Relaxed structures from a DFT study of Al-Ir divacancy in Al3Ir (P63/mmc)

They can include metastable forms and reference structures, such as a clean host or a free molecule. Learned potentials proposed many of the starting structures, and made any amorphous part.

A periodic cell (Al107Ir35), relaxed in r2SCAN:
142
Lattice="6.4076 -11.0984 0 -12.8153 0 0 0 0 -15.4911" pbc="T T T"
Al -4.272 -9.866 -14.9
Al -0.019 -9.877 -14.881
Al 4.291 -9.877 -14.881
Al -6.385 -6.153 -14.853
Al -2.158 -6.153 -14.853
Al 2.136 -6.145 -14.881
Al -8.542 -2.467 -14.9
Al -4.271 -2.494 -14.853
Al 0 -2.467 -14.9
Ir -6.4 -8.641 -13.553
Ir -2.143 -8.641 -13.553
Al -8.534 -7.394 -13.554
Al -4.271 -7.397 -13.564
Al -0.009 -7.394 -13.554
Ir -8.546 -4.923 -13.553
Ir 0.003 -4.923 -13.553
Al -10.679 -3.695 -13.567
Al -6.405 -3.702 -13.564
Al -2.138 -3.702 -13.564
Ir -10.679 -1.234 -13.589
Ir -6.418 -1.236 -13.553
Ir -2.125 -1.236 -13.553
Al -12.811 -0.003 -13.566
Al -8.547 -0.003 -13.566
Al -4.271 -0.011 -13.555
Ir 2.136 -8.633 -13.546
Ir -4.271 -4.933 -13.525
Al -4.272 -9.858 -12.257
Al -8.537 -2.471 -12.257
Al -0.006 -2.471 -12.257
Al -0.01 -9.872 -12.238
Al 4.282 -9.872 -12.238
Al 2.136 -6.154 -12.238
Al -6.369 -6.144 -12.223
Al -2.174 -6.144 -12.223
Al -4.271 -2.511 -12.223
Al -6.386 -8.609 -10.997
Al -2.157 -8.609 -10.997
Al 2.136 -8.632 -10.998
Al -8.511 -4.927 -10.997
Al -0.031 -4.927 -10.997
Al -6.398 -1.265 -10.997
Al -2.145 -1.265 -10.997
Al -10.679 -1.233 -11.019
Al -4.272 -4.933 -10.825
Al 2.136 -11.085 -9.687
Ir -4.272 -9.851 -9.704
Ir 0.003 -9.864 -9.682
Ir 4.269 -9.865 -9.682
Al 0.012 -7.407 -9.686
Al 4.259 -7.407 -9.686
Ir -6.449 -6.19 -9.685
Ir -2.095 -6.19 -9.685
Ir 2.136 -6.169 -9.682
Al 2.136 -3.7 -9.71
Ir -8.53 -2.474 -9.704
Ir -0.013 -2.474 -9.704
Ir -4.271 -2.42 -9.685
Al -8.543 -0.001 -9.709
Al 0 -0.001 -9.709
Al -4.272 -7.356 -9.563
Al -6.37 -3.722 -9.563
Al -2.173 -3.721 -9.563
Al -6.435 -8.639 -8.378
Al -2.109 -8.639 -8.378
Al 2.136 -8.633 -8.351
Al -8.563 -4.953 -8.378
Al 0.02 -4.954 -8.378
Al -10.679 -1.234 -8.375
Al -6.399 -1.206 -8.379
Al -2.144 -1.207 -8.378
Al -4.271 -4.933 -7.833
Al 0.019 -9.854 -7.105
Al 4.253 -9.854 -7.105
Al -4.272 -9.825 -7.137
Al 2.136 -6.189 -7.105
Al -8.507 -2.487 -7.137
Al -0.036 -2.487 -7.137
Al -6.494 -6.216 -7.038
Al -2.048 -6.217 -7.038
Al -4.272 -2.366 -7.037
Ir -6.411 -8.685 -5.851
Ir -2.132 -8.684 -5.851
Ir -8.589 -4.91 -5.851
Ir 0.047 -4.911 -5.851
Ir -6.451 -1.204 -5.851
Ir -2.093 -1.205 -5.851
Ir 2.137 -8.632 -5.795
Al -4.272 -7.263 -5.848
Al -6.289 -3.767 -5.846
Al -2.253 -3.768 -5.847
Al -10.679 -3.67 -5.836
Ir -10.679 -1.234 -5.846
Al -12.789 -0.016 -5.835
Al -8.57 -0.015 -5.835
Al -8.51 -7.38 -5.677
Al -0.032 -7.381 -5.677
Al -4.271 -0.038 -5.678
Al -0.029 -9.883 -4.485
Al 4.301 -9.883 -4.485
Al -4.272 -9.787 -4.511
Al 2.136 -6.132 -4.485
Al -8.475 -2.506 -4.511
Al -0.068 -2.507 -4.511
Al -5.73 -5.776 -4.198
Al -2.81 -5.778 -4.199
Al -4.27 -3.249 -4.198
Al 2.136 -8.632 -3.257
Al -6.439 -8.511 -3.307
Al -2.104 -8.512 -3.306
Al -8.453 -5.021 -3.307
Al -0.089 -5.021 -3.306
Al -6.286 -1.268 -3.307
Al -2.256 -1.268 -3.307
Al -10.679 -1.234 -3.31
Al -4.271 -7.311 -2.113
Al -6.33 -3.744 -2.113
Al -2.213 -3.745 -2.113
Al -2.122 -11.091 -2.001
Al 6.394 -11.092 -2.001
Ir -4.272 -9.842 -1.962
Al 2.136 -3.716 -2.002
Ir -8.522 -2.479 -1.962
Ir -0.021 -2.48 -1.962
Al 2.136 -11.061 -1.909
Ir 0.007 -9.862 -1.932
Ir 4.266 -9.862 -1.932
Al 0.034 -7.419 -1.908
Al 4.239 -7.419 -1.909
Ir -6.488 -6.213 -1.853
Ir -2.054 -6.214 -1.853
Ir 2.136 -6.174 -1.932
Ir -4.271 -2.373 -1.853
Al -4.271 -4.934 -0.792
Al -6.38 -8.614 -0.653
Al -2.163 -8.614 -0.653
Al -8.513 -4.919 -0.653
Al -0.03 -4.919 -0.653
Al -6.404 -1.267 -0.653
Al -2.139 -1.267 -0.653
Al -10.679 -1.234 -0.676
Al 2.136 -8.633 -0.606

A periodic cell (Al107Ir35), relaxed in r2SCAN:
142
Lattice="6.4076 -11.0984 0 -12.8153 0 0 0 0 -15.4911" pbc="T T T"
Al 4.308 -9.925 -14.887
Al -4.295 -9.84 -14.891
Al 0.056 -9.833 -14.893
Al -2.141 -6.16 -14.869
Al -6.309 -6.109 -14.908
Al 2.103 -6.105 -14.887
Al -8.533 -2.5 -14.891
Al -4.269 -2.475 -14.869
Al 0.019 -2.456 -14.885
Al -2.121 -11.09 -13.61
Ir -6.387 -8.625 -13.561
Ir -2.125 -8.63 -13.558
Ir 2.157 -8.621 -13.552
Al -8.517 -7.385 -13.611
Ir -8.527 -4.919 -13.561
Ir -4.261 -4.927 -13.559
Ir 0.016 -4.915 -13.567
Al -6.392 -3.691 -13.55
Al -2.126 -3.695 -13.593
Ir -10.664 -1.225 -13.563
Ir -6.4 -1.226 -13.558
Ir -2.112 -1.229 -13.567
Al -6.389 -11.093 -13.543
Al -4.256 -7.391 -13.55
Al 0.01 -7.384 -13.54
Al -10.665 -3.687 -13.543
Al -4.254 0 -13.54
Al -2.16 -6.128 -12.259
Al -4.251 -2.508 -12.259
Al -0.011 -2.473 -12.251
Al -4.242 -9.867 -12.246
Al -0.01 -9.872 -12.243
Al 4.3 -9.846 -12.23
Al 2.167 -6.152 -12.23
Al -6.367 -6.143 -12.235
Al -8.53 -2.44 -12.246
Al -6.365 -8.597 -10.984
Al -2.138 -8.588 -11.003
Al 2.156 -8.621 -10.987
Al -8.492 -4.914 -10.984
Al -0.028 -4.929 -10.998
Al -6.369 -1.258 -11.003
Al -2.146 -1.26 -10.999
Al -10.694 -1.242 -10.993
Al -4.261 -4.927 -10.831
Ir -2.053 -6.206 -9.766
Ir -4.265 -2.375 -9.766
Al 2.139 -11.056 -9.68
Ir -0.011 -9.872 -9.687
Ir -4.275 -9.849 -9.691
Ir 4.281 -9.846 -9.661
Al 0.039 -7.418 -9.681
Ir -6.402 -6.163 -9.669
Ir 2.157 -6.168 -9.661
Al 2.128 -3.701 -9.699
Ir -8.531 -2.478 -9.691
Ir -0.014 -2.475 -9.711
Al -8.558 -0.009 -9.738
Al -0.005 -0.007 -9.699
Al -8.522 -7.387 -9.645
Al -4.24 -7.351 -9.551
Al -6.35 -3.696 -9.552
Al -2.187 -3.73 -9.558
Al -6.426 -8.687 -8.357
Al -2.115 -8.695 -8.374
Al 0.034 -4.981 -8.368
Al -8.6 -4.922 -8.357
Al -6.451 -1.185 -8.374
Al -2.161 -1.18 -8.368
Al 2.172 -8.611 -8.332
Al -10.708 -1.25 -8.34
Al -4.49 -5.059 -7.724
Al -2.126 -6.257 -7.198
Al -4.346 -2.412 -7.198
Al -4.315 -9.833 -7.115
Al 0.044 -9.84 -7.12
Al -6.744 -6.361 -7.053
Al -8.537 -2.521 -7.115
Al -0.104 -2.527 -7.126
Al 4.262 -9.78 -6.994
Al 2.205 -6.218 -6.994
Ir -0.209 -4.9 -5.864
Al -2.514 -3.918 -5.876
Ir -2.212 -1.431 -5.864
Al -8.564 -0.012 -5.882
Ir -6.336 -8.72 -5.823
Ir 2.043 -8.686 -5.805
Ir -2.131 -8.626 -5.816
Al -4.342 -7.149 -5.793
Ir -8.583 -4.827 -5.823
Al -6.226 -3.886 -5.793
Ir -10.711 -1.252 -5.822
Ir -6.4 -1.232 -5.816
Al 0.014 -7.337 -5.715
Al 2.016 -3.754 -5.733
Al -0.107 -0.077 -5.733
Al -4.211 -0.019 -5.715
Al -4.241 -9.858 -4.545
Al -0.039 -9.888 -4.541
Al 4.28 -8.959 -4.502
Al -7.118 -6.577 -4.501
Al 2.925 -6.613 -4.502
Al -0.201 -2.583 -4.496
Al -8.521 -2.444 -4.545
Al -2.169 -6.181 -4.418
Al -4.301 -2.487 -4.419
Al -4.635 -5.142 -3.877
Al 0.183 -5.096 -3.357
Al -2.186 -0.994 -3.358
Al -2.102 -8.631 -3.252
Al -10.759 -1.28 -3.305
Al -6.39 -1.205 -3.252
Al -6.262 -8.726 -3.241
Al 1.997 -8.713 -3.228
Al -8.551 -4.76 -3.241
Al -8.504 -7.377 -2.283
Al -2.176 -3.724 -2.229
Ir -0.026 -9.881 -1.953
Al -4.215 -7.348 -2.012
Ir -6.346 -6.131 -1.972
Al -6.335 -3.677 -2.013
Al -8.561 -0.011 -1.979
Al 2.148 -11.049 -1.862
Ir -4.264 -9.85 -1.945
Ir 4.29 -9.855 -1.935
Al 0.05 -7.415 -1.862
Ir -2.039 -6.206 -1.867
Ir 2.155 -6.156 -1.935
Al 2.127 -3.701 -1.905
Ir -8.526 -2.468 -1.945
Ir -0.005 -2.47 -1.935
Ir -4.257 -2.363 -1.868
Al -0.005 -0.008 -1.905
Al -4.197 -4.89 -0.809
Al -6.46 -8.555 -0.651
Al -8.502 -5.018 -0.651
Al -0.071 -4.885 -0.683
Al -2.13 -1.319 -0.683
Al -2.131 -8.636 -0.624
Al 2.297 -8.54 -0.625
Al -10.657 -1.221 -0.648
Al -6.408 -1.228 -0.624

A periodic cell (Al107Ir35), relaxed in r2SCAN:
142
Lattice="6.4076 -11.0984 0 -12.8153 0 0 0 0 -15.4911" pbc="T T T"
Al -4.251 -9.888 -14.889
Al 0.012 -9.906 -14.886
Al 4.271 -9.903 -14.894
Al -6.386 -6.167 -14.882
Al -2.127 -6.177 -14.881
Al 2.125 -6.168 -14.89
Al 0.006 -2.459 -14.857
Al -8.515 -2.448 -14.872
Al -4.285 -2.44 -14.867
Ir -6.398 -8.635 -13.553
Ir -2.132 -8.64 -13.564
Ir 2.148 -8.64 -13.565
Al -8.535 -7.406 -13.582
Al -4.263 -7.407 -13.565
Al 0.008 -7.414 -13.564
Ir -8.528 -4.941 -13.552
Ir -4.268 -4.942 -13.553
Ir 0.008 -4.944 -13.559
Al -10.667 -3.697 -13.56
Al -6.398 -3.7 -13.566
Al -2.132 -3.697 -13.563
Ir -10.666 -1.227 -13.552
Ir -6.399 -1.235 -13.554
Ir -2.133 -1.228 -13.559
Al -12.806 -0.003 -13.568
Al -8.531 -0.004 -13.557
Al -4.266 -0.004 -13.556
Al 0.01 -9.898 -12.263
Al 4.281 -9.863 -12.251
Al -8.5 -2.453 -12.251
Al -4.26 -9.869 -12.247
Al -6.401 -6.17 -12.237
Al -2.138 -6.177 -12.24
Al 2.157 -6.177 -12.247
Al -4.3 -2.451 -12.239
Al 0.011 -2.442 -12.218
Al -2.108 -8.671 -10.999
Al 2.129 -8.661 -11.005
Al -6.395 -8.643 -10.987
Al -8.527 -4.91 -11.001
Al -4.269 -4.907 -10.997
Al 0.002 -4.923 -11.008
Al -10.615 -1.22 -10.993
Al -2.171 -1.224 -10.998
Al -6.404 -1.22 -10.853
Ir 0.012 -9.777 -9.759
Al -6.391 -11.096 -9.705
Ir -4.239 -9.873 -9.693
Ir 4.268 -9.875 -9.696
Al -8.522 -7.408 -9.71
Al -4.263 -7.407 -9.709
Al 0.011 -7.353 -9.691
Ir -6.394 -6.154 -9.669
Ir -2.14 -6.153 -9.68
Ir 2.165 -6.163 -9.687
Al -2.125 -3.693 -9.663
Al 2.136 -3.703 -9.689
Ir -8.57 -2.495 -9.736
Ir -4.248 -2.483 -9.708
Ir 0.008 -2.466 -9.651
Al -6.405 -3.666 -9.595
Al -4.31 -0.014 -9.558
Al -8.478 -0.023 -9.534
Al -2.13 -8.573 -8.364
Al 2.164 -8.594 -8.375
Al -8.542 -4.968 -8.374
Al -4.26 -4.97 -8.373
Al 0.022 -4.877 -8.374
Al -10.736 -1.268 -8.372
Al -2.053 -1.24 -8.382
Al -6.386 -8.645 -8.331
Al -6.33 -1.354 -7.827
Al 0.021 -9.846 -7.216
Al -8.629 -2.546 -7.167
Al -4.194 -9.928 -7.111
Al 4.245 -9.915 -7.107
Al -6.392 -6.11 -7.092
Al -2.112 -6.062 -7.101
Al 2.148 -6.128 -7.113
Al -4.057 -2.588 -7.126
Al -0.014 -2.482 -6.887
Al 0.009 -7.45 -5.868
Ir 0.043 -5.045 -5.879
Ir -10.542 -1.201 -5.869
Ir -2.204 -1.178 -5.881
Ir -2.093 -8.7 -5.812
Ir 2.128 -8.681 -5.818
Ir -6.387 -8.649 -5.815
Al -4.237 -7.429 -5.804
Al 4.279 -7.427 -5.795
Ir -8.546 -4.925 -5.809
Ir -4.234 -4.931 -5.809
Al -6.374 -3.395 -5.801
Al -8.217 -0.183 -5.823
Al -4.55 -0.19 -5.831
Al 2.07 -3.666 -5.67
Al 0.035 -0.066 -5.695
Al -1.98 -3.655 -5.45
Al -4.163 -9.965 -4.504
Al 4.203 -9.973 -4.503
Al 0.027 -9.804 -4.454
Al -2.063 -6.18 -4.475
Al 2.078 -6.169 -4.485
Al -6.394 -6.117 -4.51
Al -8.618 -2.506 -4.431
Al -4.12 -2.501 -4.408
Al -6.37 -1.275 -3.703
Al -0.013 -4.583 -3.419
Al -10.94 -1.395 -3.379
Al -1.755 -1.42 -3.434
Al -6.39 -8.674 -3.298
Al 2.174 -8.619 -3.251
Al -8.565 -4.975 -3.252
Al -4.244 -4.979 -3.261
Al -2.135 -8.627 -3.245
Al -2.145 -3.707 -2.103
Al -8.526 -0.059 -2.092
Al -4.262 -0.046 -2.097
Al 0.016 -7.346 -2.009
Al -6.415 -3.692 -2.024
Ir -4.245 -9.868 -1.939
Ir 4.271 -9.86 -1.939
Ir 0.008 -9.819 -1.91
Al -8.511 -7.418 -1.923
Al -4.276 -7.416 -1.917
Ir -6.397 -6.167 -1.941
Ir -2.155 -6.202 -1.929
Ir 2.191 -6.204 -1.936
Al 2.133 -3.736 -1.94
Ir -8.564 -2.522 -1.884
Ir -4.295 -2.501 -1.875
Al -12.804 -0.001 -1.919
Ir 0.027 -2.47 -1.842
Al -6.4 -1.232 -0.77
Al -0.032 -4.923 -0.689
Al -2.159 -1.273 -0.709
Al -10.643 -1.248 -0.678
Al -2.099 -8.665 -0.638
Al 2.125 -8.664 -0.639
Al -6.399 -8.649 -0.637
Al -8.53 -4.926 -0.621
Al -4.246 -4.899 -0.634

A periodic cell (Al107Ir35), relaxed in r2SCAN:
142
Lattice="6.4076 -11.0984 0 -12.8153 0 0 0 0 -15.4911" pbc="T T T"
Al -6.145 -6.029 -15.026
Al -4.26 -2.763 -15.026
Al -4.264 -9.897 -14.879
Al -0.053 -9.874 -14.875
Al 4.268 -9.863 -14.929
Al 2.117 -6.116 -14.875
Al -8.501 -2.491 -14.883
Al 0.032 -2.457 -14.879
Al -4.172 -7.416 -13.716
Al -0.066 -7.361 -13.72
Al -2.071 -3.778 -13.715
Ir -6.366 -8.641 -13.579
Ir 2.137 -8.633 -13.584
Al -8.5 -7.383 -13.643
Ir -8.528 -4.925 -13.552
Al -6.375 -3.719 -13.604
Ir -6.406 -1.251 -13.552
Ir -2.108 -1.265 -13.579
Ir -10.681 -1.232 -13.565
Al -4.264 -0.046 -13.643
Ir -2.105 -8.761 -13.477
Ir -4.242 -4.95 -13.515
Ir 0.127 -4.895 -13.477
Al -10.621 -3.675 -13.535
Al -8.536 -0.063 -13.535
Al -12.812 -0.002 -13.55
Al -2.109 -6.181 -12.42
Al 0.017 -9.857 -12.256
Al 4.262 -9.86 -12.291
Al -6.357 -6.189 -12.326
Al 2.137 -6.185 -12.256
Al -4.227 -2.499 -12.326
Al -4.237 -9.846 -12.247
Al -8.491 -2.497 -12.237
Al 0.001 -2.506 -12.247
Al -6.398 -8.632 -11.033
Al -2.107 -8.61 -10.989
Al 2.141 -8.635 -11.024
Al -8.507 -4.968 -11.015
Al -4.23 -4.957 -11.014
Al -0.005 -4.969 -10.989
Al -10.667 -1.24 -11.012
Al -6.359 -1.247 -11.015
Al -2.131 -1.242 -11.033
Ir -4.266 -9.875 -9.682
Ir 0.025 -9.87 -9.682
Ir 4.282 -9.871 -9.712
Al -8.53 -7.412 -9.7
Al -4.255 -7.407 -9.707
Al 0.012 -7.406 -9.677
Ir -6.394 -6.188 -9.702
Ir -2.121 -6.175 -9.669
Ir 2.153 -6.185 -9.682
Al -6.378 -3.717 -9.689
Al -2.12 -3.711 -9.707
Al 2.146 -3.715 -9.691
Ir -8.524 -2.478 -9.683
Ir -4.246 -2.468 -9.702
Ir 0.011 -2.467 -9.682
Al -12.806 -0.006 -9.703
Al -8.526 -0.001 -9.691
Al -4.254 -0.006 -9.7
Al -6.392 -8.638 -8.39
Al -2.136 -8.6 -8.372
Al 2.142 -8.636 -8.378
Al -8.54 -4.958 -8.373
Al -4.214 -4.966 -8.362
Al -0.028 -4.949 -8.372
Al -10.678 -1.234 -8.365
Al -6.384 -1.224 -8.373
Al -2.123 -1.244 -8.39
Al 4.278 -9.869 -7.139
Al -4.258 -9.842 -7.13
Al -0.011 -9.82 -7.126
Al -6.368 -6.175 -7.141
Al 2.091 -6.179 -7.125
Al -8.516 -2.482 -7.138
Al -4.245 -2.496 -7.141
Al -0.013 -2.49 -7.13
Al -2.119 -6.176 -6.963
Ir -2.142 -8.709 -5.855
Ir 0.063 -4.89 -5.855
Al 2.129 -11.094 -5.843
Al 6.397 -11.092 -5.839
Ir -6.398 -8.623 -5.835
Ir 2.109 -8.617 -5.819
Al 4.264 -7.396 -5.843
Ir -8.535 -4.926 -5.818
Ir -4.281 -4.928 -5.804
Al -10.654 -3.682 -5.835
Al -6.397 -3.706 -5.8
Ir -10.686 -1.23 -5.797
Ir -6.41 -1.244 -5.818
Ir -2.139 -1.246 -5.835
Al -8.546 -0.031 -5.835
Al -4.227 -7.392 -5.704
Al -2.119 -3.742 -5.704
Al -0.06 -7.365 -5.648
Al -4.292 -9.899 -4.507
Al -0.033 -9.91 -4.501
Al 4.237 -9.846 -4.49
Al -6.42 -6.164 -4.528
Al 2.158 -6.116 -4.501
Al -8.543 -2.467 -4.492
Al -4.28 -2.457 -4.528
Al 0.019 -2.432 -4.508
Al -2.242 -6.105 -3.923
Al -2.19 -8.695 -3.274
Al -6.396 -8.605 -3.258
Al 2.012 -8.561 -3.262
Al 0.027 -4.854 -3.274
Al -2.154 -1.258 -3.258
Al -8.501 -4.894 -3.239
Al -6.42 -1.29 -3.239
Al -10.669 -1.239 -3.235
Al -4.432 -4.841 -3.119
Al 2.113 -11.017 -1.984
Ir 4.264 -9.861 -1.967
Al 4.19 -7.42 -1.984
Al -0.284 -7.235 -1.995
Ir -6.526 -6.206 -2.02
Ir -4.296 -2.344 -2.02
Al -2.126 -11.084 -1.876
Al 6.391 -11.089 -1.934
Ir -4.272 -9.864 -1.95
Ir -0.034 -9.8 -1.949
Al -4.176 -7.257 -1.929
Ir 2.061 -6.169 -1.949
Al -2.21 -3.854 -1.929
Al 2.129 -3.716 -1.876
Ir -8.539 -2.469 -1.933
Ir -0.001 -2.467 -1.95
Al -6.355 -3.73 -1.696
Al -6.381 -8.564 -0.645
Al 2.03 -8.571 -0.641
Al -8.52 -4.992 -0.607
Al -2.182 -1.29 -0.645
Al -10.668 -1.24 -0.623
Al -6.345 -1.224 -0.607
Al -2.192 -8.457 -0.499
Al -0.18 -4.972 -0.499
Al -2.883 -5.734 -0.147

A periodic cell (Al107Ir35), relaxed in r2SCAN:
142
Lattice="6.4076 -11.0984 0 -12.8153 0 0 0 0 -15.4911" pbc="T T T"
Al -4.232 -9.855 -14.895
Al -0.008 -9.905 -14.865
Al 4.281 -9.877 -14.879
Al -6.364 -6.162 -14.895
Al -2.167 -6.201 -14.857
Al 2.148 -6.151 -14.889
Al -8.512 -2.465 -14.873
Al -4.295 -2.479 -14.865
Al 0.033 -2.489 -14.889
Ir -2.132 -8.653 -13.568
Ir -6.398 -8.644 -13.56
Al -8.528 -7.406 -13.581
Al -4.262 -7.411 -13.554
Al 0.007 -7.416 -13.575
Ir -8.53 -4.945 -13.559
Ir -4.273 -4.944 -13.568
Al -6.4 -3.709 -13.564
Al -2.132 -3.711 -13.575
Ir -10.668 -1.241 -13.558
Al -12.799 -0.009 -13.581
Al -8.533 -0.014 -13.564
Al -4.264 -0.013 -13.557
Ir 2.157 -8.642 -13.544
Ir 0.017 -4.94 -13.546
Al -10.66 -3.705 -13.534
Ir -6.401 -1.247 -13.534
Ir -2.119 -1.236 -13.544
Al -4.261 -9.888 -12.252
Al -6.407 -6.171 -12.252
Al 0.009 -9.912 -12.246
Al 4.29 -9.872 -12.235
Al -2.13 -6.179 -12.223
Al 2.159 -6.195 -12.243
Al -8.494 -2.455 -12.249
Al -4.293 -2.46 -12.246
Al 0.001 -2.457 -12.243
Al -2.12 -8.677 -11.008
Al 2.13 -8.676 -10.994
Al -6.378 -8.632 -10.991
Al -8.527 -4.911 -10.996
Al -4.288 -4.922 -11.008
Al 0.026 -4.935 -10.998
Al -10.637 -1.256 -10.996
Al -2.162 -1.242 -10.994
Al -6.396 -1.243 -10.851
Ir -4.249 -9.886 -9.694
Ir 4.266 -9.886 -9.667
Ir 0.018 -9.834 -9.727
Al -8.525 -7.415 -9.716
Al -4.263 -7.411 -9.676
Al 0.011 -7.399 -9.691
Ir -6.4 -6.161 -9.694
Ir -2.125 -6.176 -9.658
Ir 2.154 -6.187 -9.684
Al -2.116 -3.716 -9.691
Ir -8.587 -2.509 -9.737
Ir -4.221 -2.492 -9.727
Ir 0.005 -2.466 -9.684
Al -12.805 -0.001 -9.716
Al -6.397 -3.662 -9.569
Al 2.122 -3.725 -9.646
Al -8.492 -0.035 -9.569
Al -4.296 -0.031 -9.571
Al -2.122 -8.589 -8.392
Al 2.167 -8.606 -8.369
Al -8.528 -4.988 -8.364
Al -4.213 -4.967 -8.391
Al -0.06 -4.984 -8.359
Al -10.706 -1.217 -8.364
Al -2.083 -1.245 -8.369
Al -6.408 -8.649 -8.339
Al -6.349 -1.216 -7.827
Al -8.594 -2.512 -7.189
Al 4.216 -9.914 -7.088
Al -4.202 -9.834 -7.096
Al 0.035 -9.74 -7.146
Al 2.11 -6.167 -7.115
Al -6.332 -6.146 -7.096
Al -4.131 -2.524 -7.145
Al 0 -2.514 -7.115
Al -2.188 -6.212 -6.894
Ir -2.086 -8.76 -5.901
Ir -4.344 -4.851 -5.9
Ir 0.104 -4.89 -5.863
Ir -6.413 -8.652 -5.831
Ir 2.12 -8.625 -5.806
Al -8.521 -7.387 -5.811
Ir -8.509 -4.898 -5.811
Al -10.632 -3.689 -5.799
Al -6.398 -3.36 -5.838
Ir -2.123 -1.275 -5.806
Ir -10.617 -1.246 -5.811
Al -8.23 -0.186 -5.837
Al -12.779 -0.012 -5.811
Al -0.064 -7.336 -5.685
Al -2.099 -3.812 -5.683
Al -4.541 -0.172 -5.741
Al -4.22 -7.385 -5.48
Al -4.113 -9.947 -4.49
Al 4.255 -9.892 -4.506
Al 2.118 -6.156 -4.49
Al -6.385 -6.013 -4.491
Al 0.014 -2.512 -4.49
Al -0.093 -9.713 -4.388
Al -4.172 -2.648 -4.389
Al -8.545 -2.484 -4.428
Al -6.292 -1.183 -3.67
Al -2.316 -8.063 -3.531
Al -3.859 -5.395 -3.528
Al -0.205 -5.067 -3.362
Al -6.331 -8.605 -3.324
Al 2.158 -8.633 -3.249
Al -8.565 -4.95 -3.24
Al -10.691 -1.268 -3.24
Al -2.111 -1.24 -3.249
Al -2.061 -11.094 -2.136
Al -6.351 -3.663 -2.136
Al 2.171 -11.096 -1.966
Al -4.295 -7.43 -1.976
Al -0.004 -7.449 -2.007
Al -2.166 -3.704 -2.007
Al 2.082 -3.748 -1.957
Ir -4.253 -9.928 -1.936
Ir 0.087 -9.893 -1.86
Ir 4.298 -9.867 -1.936
Al -8.526 -7.412 -1.938
Ir 2.149 -6.209 -1.944
Ir -6.437 -6.144 -1.937
Ir -8.602 -2.517 -1.892
Ir -0.016 -2.459 -1.944
Ir -4.237 -2.403 -1.86
Al -12.803 -0.004 -1.938
Ir -2.086 -6.154 -1.832
Al -2.106 -8.677 -0.755
Al -4.28 -4.91 -0.754
Al -6.396 -8.643 -0.655
Al -0.026 -4.965 -0.661
Al -6.41 -1.252 -0.749
Al 2.122 -8.639 -0.615
Al -8.495 -4.908 -0.634
Al -2.133 -1.267 -0.615
Al -10.619 -1.23 -0.634
